Relaxed structures from a DFT study of Si on As's site at the As core of the 30° Shockley partial in GaAs (F-43m)

They can include metastable forms and reference structures, such as a clean host or a free molecule. Learned potentials proposed many of the starting structures, and made any amorphous part.

The defect in the dipole's cell (As287Ga288Si), relaxed in r2SCAN:
576
Lattice="21.4436 -19.6645 0.9696 20.3312 19.6645 -0.8532 0 0 16.0337" pbc="T T T"
As 12.493 9.408 -0.361
Ga 28.723 10.231 -0.288
As 17.193 6.133 -0.185
As 24.15 6.123 -0.153
Ga 19.512 6.941 -0.153
Ga 26.456 6.939 -0.206
As 19.487 9.395 -0.166
As 26.426 9.389 -0.211
Ga 14.827 10.215 -0.235
Ga 21.803 10.208 -0.161
As 14.855 12.677 -0.207
Ga 24.116 13.482 -0.153
As 21.911 2.852 -0.072
Ga 17.253 3.679 -0.119
Ga 24.216 3.67 -0.098
As 21.806 12.663 -0.126
Ga 17.186 13.487 -0.136
As 24.144 15.934 -0.079
Ga 22.023 0.398 0.046
As 17.252 15.945 -0.048
Ga 19.584 16.777 -0.024
Ga 15.202 0.407 0.052
Ga 26.861 -2.858 0.238
As 12.963 -0.446 0.156
Ga 12.969 -2.907 0.286
As 29.295 -6.935 0.402
As 31.643 -3.585 0.395
Ga 10.733 -6.292 0.465
Ga 31.623 -6.068 0.495
As 10.748 -3.895 0.489
As 8.394 -7.004 0.595
Ga 6.109 -2.885 0.726
Ga 33.999 -2.809 0.86
As 6.152 -0.419 0.871
Ga 3.918 0.435 0.961
As 41.225 -0.423 1.098
Ga 38.936 0.412 1.162
As 4.225 2.881 1.204
As 34.163 -0.367 1.283
Ga 6.592 3.678 1.277
As 6.64 6.141 1.371
Ga 34.49 3.748 1.506
As 34.528 6.189 1.538
Ga 8.984 6.93 1.558
Ga 11.328 10.254 1.617
As 11.433 2.802 1.684
As 32.191 2.994 1.676
As 13.69 6.135 1.72
Ga 29.909 6.999 1.672
As 29.891 9.437 1.693
Si 9.576 -0.619 1.753
Ga 13.731 3.676 1.796
As 27.622 6.135 1.79
Ga 16.015 6.948 1.804
As 16.001 9.405 1.783
As 22.958 9.388 1.84
Ga 18.325 10.215 1.835
Ga 25.268 10.202 1.802
As 25.261 12.65 1.832
As 18.429 2.856 1.91
As 25.381 2.856 1.911
Ga 20.74 3.669 1.92
Ga 27.679 3.679 1.851
As 20.676 6.123 1.86
Ga 22.988 6.935 1.851
As 18.34 12.672 1.872
Ga 20.66 13.489 1.889
As 23.219 -0.419 2.049
As 30.043 -0.409 1.955
Ga 25.519 0.403 2.01
As 20.712 15.945 1.974
Ga 23.031 16.776 1.953
As 16.275 -0.415 2.114
Ga 11.683 0.36 2.081
Ga 18.57 0.406 2.07
As 18.732 -16.789 2.21
Ga 21.045 -15.958 2.175
As 21.042 -3.685 2.191
Ga 16.399 -2.868 2.218
Ga 23.355 -2.871 2.193
As 21.11 -13.502 2.253
Ga 16.5 -12.668 2.313
Ga 23.432 -12.685 2.263
As 16.503 -10.218 2.336
As 23.452 -10.227 2.291
Ga 18.812 -9.405 2.292
Ga 25.778 -9.414 2.334
As 18.789 -6.952 2.275
As 25.768 -6.956 2.308
Ga 21.101 -6.138 2.259
As 14.107 -3.699 2.306
As 28.052 -3.678 2.285
Ga 30.373 -2.821 2.322
Ga 14.152 -6.15 2.353
Ga 28.094 -6.135 2.379
Ga 9.548 -2.915 2.404
Ga 32.169 0.654 2.38
As 30.449 -10.257 2.484
Ga 11.877 -9.436 2.467
As 11.86 -6.998 2.493
As 32.793 -6.933 2.535
Ga 7.231 -6.194 2.613
As 7.262 -3.764 2.667
Ga 7.609 0.384 2.742
Ga 35.134 -6.15 2.755
As 35.191 -3.691 2.843
Ga 37.546 -2.89 2.934
As 2.836 -0.423 2.971
Ga 0.554 0.419 3.035
As 37.79 -0.436 3.148
Ga 35.507 0.366 3.249
As 7.785 2.825 3.275
As 35.618 2.856 3.462
Ga 10.154 3.586 3.592
As 10.165 6.075 3.594
Ga 33.38 6.99 3.562
As 12.494 9.408 3.649
Ga 31.085 3.848 3.691
As 31.051 6.262 3.68
Ga 12.49 6.932 3.697
Ga 28.737 10.227 3.718
As 14.923 2.852 3.842
As 28.842 2.861 3.843
As 17.187 6.126 3.824
Ga 26.464 6.949 3.799
As 19.488 9.395 3.842
As 26.431 9.399 3.795
Ga 14.825 10.221 3.775
Ga 21.805 10.211 3.848
As 14.846 12.685 3.805
As 21.915 2.853 3.934
Ga 17.245 3.669 3.894
Ga 24.218 3.671 3.909
As 24.158 6.125 3.853
Ga 19.508 6.938 3.857
As 21.817 12.669 3.881
Ga 17.178 13.489 3.878
Ga 24.132 13.491 3.852
As 24.187 15.95 3.926
Ga 22.059 0.402 4.043
Ga 28.914 0.38 3.98
As 17.235 15.946 3.972
Ga 19.563 16.775 3.99
As 19.766 -0.417 4.065
As 26.628 -0.422 4.058
Ga 15.053 0.405 4.091
As 22.187 -16.783 4.174
Ga 17.579 -15.963 4.23
Ga 24.519 -15.955 4.183
As 17.575 -3.689 4.217
As 24.531 -3.691 4.221
Ga 19.876 -2.87 4.186
As 12.741 -0.431 4.189
As 17.642 -13.504 4.301
As 24.588 -13.498 4.27
Ga 19.953 -12.683 4.265
Ga 26.922 -12.685 4.332
As 19.968 -10.226 4.294
Ga 22.285 -9.411 4.291
As 15.326 -6.962 4.34
As 22.267 -6.955 4.272
Ga 17.63 -6.141 4.281
Ga 24.588 -6.145 4.297
Ga 12.926 -2.878 4.301
Ga 26.849 -2.866 4.254
As 13.051 -10.241 4.438
As 26.952 -10.222 4.352
Ga 15.35 -9.41 4.352
As 29.299 -6.932 4.409
As 31.66 -3.583 4.4
Ga 29.287 -9.406 4.461
Ga 10.672 -6.133 4.485
Ga 31.629 -6.066 4.501
As 10.625 -3.667 4.48
As 8.384 -6.993 4.6
Ga 6.179 -2.891 4.704
As 6.419 -0.425 4.789
Ga 34.039 -2.846 4.853
Ga 4.103 0.416 4.934
Ga 32.255 0.649 4.863
As 41.154 -0.424 5.128
Ga 38.867 0.415 5.205
As 4.253 2.876 5.203
As 34.379 -0.433 5.278
Ga 6.602 3.687 5.259
As 6.647 6.147 5.372
Ga 34.511 3.753 5.485
As 34.537 6.192 5.546
As 32.228 2.974 5.64
Ga 8.989 6.931 5.557
Ga 11.328 10.257 5.625
As 11.379 2.784 5.705
As 13.674 6.112 5.732
Ga 29.904 7.006 5.711
As 29.89 9.442 5.713
Ga 13.714 3.645 5.811
Ga 27.671 3.684 5.829
As 27.617 6.139 5.798
Ga 16.004 6.934 5.812
As 15.995 9.395 5.789
As 22.96 9.388 5.847
Ga 18.322 10.207 5.842
Ga 25.269 10.2 5.811
As 25.258 12.65 5.845
As 30.243 -0.352 5.949
As 18.436 2.856 5.915
As 25.375 2.855 5.92
Ga 20.746 3.67 5.927
As 20.68 6.124 5.867
Ga 22.992 6.935 5.856
As 18.342 12.665 5.876
Ga 20.662 13.487 5.892
Ga 23.037 16.782 5.944
Ga 18.594 0.406 6.045
Ga 25.482 0.401 6.048
As 20.719 15.944 5.971
As 16.306 -0.421 6.063
As 23.192 -0.422 6.076
As 18.718 -16.786 6.222
Ga 21.035 -15.956 6.186
As 21.04 -3.687 6.206
Ga 16.407 -2.874 6.211
Ga 23.351 -2.873 6.206
As 21.105 -13.5 6.263
Ga 16.506 -12.665 6.32
Ga 23.427 -12.677 6.272
As 16.505 -10.217 6.349
As 23.453 -10.221 6.299
Ga 18.814 -9.404 6.304
Ga 25.78 -9.407 6.345
As 18.788 -6.952 6.289
As 25.777 -6.947 6.316
Ga 14.16 -6.16 6.347
Ga 21.1 -6.14 6.271
As 14.116 -3.709 6.282
As 28.076 -3.659 6.29
Ga 30.402 -2.785 6.32
Ga 11.633 0.379 6.259
Ga 11.878 -9.443 6.442
As 11.865 -7.005 6.434
Ga 28.106 -6.121 6.386
As 30.451 -10.256 6.491
As 32.789 -6.931 6.546
Ga 7.23 -6.206 6.627
Ga 9.533 -3.013 6.609
As 7.227 -3.767 6.706
Ga 35.129 -6.148 6.776
As 35.175 -3.688 6.879
As 2.873 -0.415 6.908
Ga 7.348 0.427 6.926
Ga 37.525 -2.879 6.955
Ga 0.585 0.421 6.992
As 9.519 -0.618 7.244
As 37.706 -0.418 7.203
Ga 35.41 0.443 7.338
As 7.757 2.85 7.287
As 35.601 2.9 7.483
Ga 10.148 3.598 7.627
As 10.154 6.081 7.604
Ga 33.374 6.994 7.569
Ga 31.087 3.729 7.677
As 31.071 6.18 7.679
Ga 12.486 6.931 7.707
As 12.493 9.407 7.656
Ga 28.724 10.228 7.729
As 14.944 2.85 7.85
As 28.814 2.885 7.841
As 17.193 6.132 7.832
Ga 26.457 6.938 7.811
As 26.426 9.39 7.805
Ga 14.827 10.214 7.782
As 14.854 12.676 7.81
Ga 29 0.44 7.914
As 21.912 2.852 7.945
Ga 17.255 3.679 7.898
Ga 24.217 3.671 7.919
As 24.15 6.123 7.864
Ga 19.512 6.94 7.864
As 19.487 9.395 7.851
Ga 21.804 10.208 7.856
As 21.806 12.663 7.891
Ga 17.185 13.487 7.881
Ga 24.117 13.48 7.862
As 24.14 15.934 7.937
As 26.7 -0.409 8.034
As 17.252 15.944 7.969
Ga 19.583 16.777 7.993
As 19.726 -0.416 8.085
Ga 15.211 0.41 8.07
Ga 22.026 0.399 8.064
As 22.194 -16.783 8.173
Ga 17.58 -15.958 8.246
Ga 24.526 -15.956 8.18
As 17.561 -3.686 8.229
As 24.542 -3.684 8.227
Ga 19.865 -2.868 8.196
As 12.966 -0.457 8.159
As 17.641 -13.501 8.312
As 24.59 -13.499 8.271
Ga 19.953 -12.682 8.276
Ga 26.925 -12.691 8.338
As 19.972 -10.226 8.303
Ga 22.288 -9.409 8.301
As 22.274 -6.953 8.281
Ga 17.619 -6.139 8.291
Ga 24.594 -6.139 8.304
Ga 12.988 -2.918 8.303
Ga 26.862 -2.858 8.255
As 13.03 -10.222 8.447
As 26.952 -10.227 8.361
Ga 15.339 -9.411 8.362
As 15.313 -6.96 8.352
As 29.295 -6.935 8.419
As 31.643 -3.585 8.412
Ga 29.286 -9.41 8.469
Ga 10.733 -6.303 8.484
Ga 31.623 -6.068 8.512
As 10.756 -3.895 8.489
As 8.393 -7.004 8.608
Ga 6.106 -2.899 8.729
Ga 33.998 -2.809 8.877
As 6.144 -0.425 8.867
Ga 3.906 0.441 8.979
As 41.223 -0.423 9.114
Ga 38.935 0.412 9.179
As 4.222 2.884 9.221
As 34.163 -0.367 9.3
Ga 6.588 3.683 9.285
As 6.638 6.143 9.388
Ga 34.49 3.747 9.523
As 34.529 6.188 9.555
Ga 8.984 6.927 9.574
Ga 11.328 10.253 9.634
As 11.424 2.806 9.7
As 32.191 2.993 9.694
As 13.686 6.129 9.737
Ga 29.909 6.999 9.689
As 29.892 9.437 9.71
As 9.581 -0.623 9.774
Ga 13.739 3.67 9.814
As 27.622 6.136 9.807
Ga 16.013 6.943 9.821
As 15.999 9.401 9.8
Ga 25.271 10.204 9.819
As 25.264 12.655 9.849
As 18.43 2.856 9.927
As 25.382 2.856 9.927
Ga 20.742 3.67 9.937
Ga 27.68 3.68 9.868
As 20.678 6.124 9.877
Ga 22.99 6.937 9.868
As 22.961 9.39 9.857
Ga 18.323 10.212 9.852
As 18.339 12.67 9.888
Ga 20.659 13.487 9.906
As 30.043 -0.409 9.972
Ga 25.521 0.403 10.027
As 20.711 15.944 9.99
Ga 23.029 16.775 9.971
As 16.275 -0.416 10.133
As 23.221 -0.419 10.066
Ga 11.766 0.391 10.096
Ga 18.572 0.406 10.087
As 18.731 -16.788 10.227
Ga 21.044 -15.957 10.192
As 21.044 -3.685 10.208
Ga 16.407 -2.869 10.234
Ga 23.356 -2.871 10.21
As 21.109 -13.502 10.271
Ga 16.5 -12.669 10.33
Ga 23.43 -12.685 10.28
As 23.452 -10.227 10.309
Ga 18.813 -9.406 10.309
As 18.791 -6.953 10.292
As 25.768 -6.955 10.326
Ga 21.103 -6.139 10.276
As 14.115 -3.704 10.324
As 28.052 -3.678 10.303
Ga 30.373 -2.822 10.339
As 16.505 -10.22 10.353
Ga 25.777 -9.413 10.353
Ga 14.156 -6.157 10.369
Ga 28.094 -6.135 10.396
Ga 9.561 -3.011 10.424
Ga 32.169 0.654 10.397
As 30.449 -10.259 10.501
Ga 11.878 -9.439 10.483
As 11.862 -6.998 10.511
As 32.792 -6.934 10.552
Ga 7.237 -6.197 10.629
As 7.252 -3.754 10.683
Ga 35.133 -6.151 10.772
Ga 7.492 0.41 10.761
As 35.19 -3.692 10.86
Ga 37.545 -2.891 10.95
As 2.831 -0.424 10.988
Ga 0.55 0.42 11.051
As 37.789 -0.437 11.164
Ga 35.506 0.366 11.266
As 7.798 2.825 11.28
As 35.618 2.855 11.479
Ga 10.174 3.581 11.633
As 10.163 6.07 11.611
Ga 33.381 6.989 11.578
Ga 31.085 3.847 11.708
As 31.051 6.261 11.697
Ga 12.49 6.928 11.717
As 12.493 9.405 11.666
Ga 28.738 10.229 11.735
As 17.187 6.125 11.842
Ga 26.464 6.95 11.816
As 26.433 9.401 11.813
Ga 14.824 10.219 11.792
As 14.845 12.683 11.821
As 14.923 2.852 11.863
As 28.842 2.861 11.86
Ga 17.247 3.669 11.911
Ga 24.218 3.671 11.926
As 24.159 6.126 11.87
Ga 19.508 6.938 11.874
As 19.488 9.394 11.858
Ga 21.806 10.211 11.865
As 21.817 12.668 11.898
Ga 17.177 13.487 11.895
Ga 24.132 13.489 11.872
As 24.184 15.947 11.943
Ga 28.914 0.38 11.997
As 21.916 2.854 11.951
As 17.234 15.945 11.989
Ga 19.563 16.774 12.007
As 19.767 -0.417 12.081
As 26.628 -0.421 12.075
Ga 15.048 0.406 12.107
Ga 22.06 0.402 12.06
As 22.186 -16.783 12.191
Ga 17.579 -15.963 12.247
Ga 24.519 -15.954 12.202
As 17.577 -3.69 12.236
As 24.531 -3.691 12.239
Ga 19.877 -2.87 12.203
As 12.726 -0.433 12.222
As 17.642 -13.505 12.318
As 24.587 -13.498 12.288
Ga 19.953 -12.683 12.283
As 19.967 -10.226 12.311
Ga 22.284 -9.411 12.309
As 22.267 -6.955 12.29
Ga 17.631 -6.142 12.297
Ga 24.587 -6.144 12.314
Ga 12.936 -2.882 12.317
Ga 26.849 -2.866 12.272
Ga 26.922 -12.688 12.353
As 26.952 -10.224 12.37
Ga 15.35 -9.411 12.369
As 15.328 -6.963 12.358
As 29.299 -6.933 12.426
As 31.659 -3.583 12.417
As 13.052 -10.242 12.454
Ga 29.287 -9.408 12.478
Ga 10.673 -6.135 12.503
Ga 31.629 -6.067 12.518
As 10.634 -3.66 12.52
As 8.385 -6.989 12.62
Ga 6.175 -2.899 12.74
As 6.409 -0.437 12.83
Ga 34.039 -2.846 12.87
Ga 32.255 0.649 12.881
Ga 4.091 0.414 12.951
As 41.152 -0.425 13.144
Ga 38.865 0.415 13.221
As 4.252 2.872 13.221
As 34.379 -0.433 13.296
Ga 6.606 3.67 13.289
As 6.649 6.135 13.386
Ga 34.511 3.753 13.502
As 34.537 6.192 13.563
Ga 8.99 6.928 13.578
Ga 11.327 10.255 13.642
As 11.383 2.778 13.734
As 32.228 2.974 13.657
Ga 29.903 7.007 13.727
As 29.89 9.443 13.73
Ga 13.715 3.644 13.834
Ga 27.67 3.684 13.846
As 13.674 6.111 13.751
As 27.617 6.14 13.815
Ga 16.004 6.934 13.83
As 15.995 9.394 13.806
Ga 25.27 10.202 13.829
As 18.436 2.857 13.933
As 25.375 2.856 13.937
Ga 20.746 3.67 13.944
As 20.68 6.124 13.884
Ga 22.992 6.936 13.873
As 22.96 9.389 13.865
Ga 18.322 10.207 13.859
As 18.342 12.665 13.892
As 25.261 12.651 13.864
Ga 20.662 13.486 13.91
As 30.243 -0.352 13.966
As 20.719 15.943 13.988
Ga 23.037 16.781 13.965
As 16.302 -0.42 14.078
As 23.192 -0.422 14.093
Ga 18.59 0.406 14.058
Ga 25.482 0.402 14.065
As 18.717 -16.787 14.239
Ga 21.035 -15.956 14.204
As 21.039 -3.686 14.224
Ga 16.404 -2.873 14.227
Ga 23.35 -2.873 14.223
As 21.105 -13.5 14.28
Ga 16.506 -12.665 14.337
Ga 23.426 -12.678 14.291
As 23.453 -10.221 14.317
Ga 18.813 -9.404 14.321
As 18.788 -6.951 14.307
As 25.777 -6.947 14.333
Ga 21.099 -6.139 14.288
As 14.114 -3.706 14.304
As 28.076 -3.659 14.307
Ga 30.402 -2.785 14.337
Ga 11.599 0.368 14.302
As 16.505 -10.216 14.367
Ga 25.78 -9.407 14.362
Ga 14.159 -6.156 14.362
Ga 28.106 -6.121 14.403
As 30.451 -10.259 14.507
Ga 11.878 -9.442 14.457
As 11.866 -7.005 14.451
As 32.789 -6.932 14.563
Ga 7.232 -6.2 14.651
As 7.232 -3.764 14.734
Ga 9.532 -2.981 14.651
Ga 35.129 -6.149 14.792
As 35.175 -3.689 14.896
As 2.87 -0.417 14.928
Ga 37.525 -2.879 14.972
Ga 0.584 0.42 15.007
Ga 7.368 0.412 14.961
As 37.706 -0.418 15.221
As 9.524 -0.61 15.312
As 7.763 2.842 15.313
Ga 35.41 0.443 15.356
As 35.601 2.901 15.5
As 10.155 6.081 15.623
Ga 33.373 6.996 15.585
Ga 10.154 3.597 15.66
Ga 31.086 3.73 15.694
As 31.07 6.181 15.695
Ga 12.486 6.933 15.725
Ga 29 0.44 15.931
As 14.944 2.85 15.87
As 28.814 2.885 15.857
As 19.722 -0.415 16.099
As 26.7 -0.409 16.051
As 22.195 -16.784 16.189
Ga 24.528 -15.958 16.202
As 17.557 -3.684 16.247
As 24.541 -3.684 16.244
Ga 19.862 -2.867 16.213
Ga 17.579 -15.958 16.263
As 17.641 -13.501 16.329
As 24.592 -13.501 16.287
Ga 19.953 -12.682 16.294
As 19.971 -10.225 16.32
Ga 22.288 -9.409 16.318
As 22.273 -6.953 16.298
Ga 17.617 -6.137 16.308
Ga 24.594 -6.139 16.32
Ga 26.928 -12.697 16.354
As 26.953 -10.23 16.376
Ga 15.337 -9.408 16.378
As 15.31 -6.957 16.37
As 13.029 -10.221 16.464
Ga 29.286 -9.41 16.485
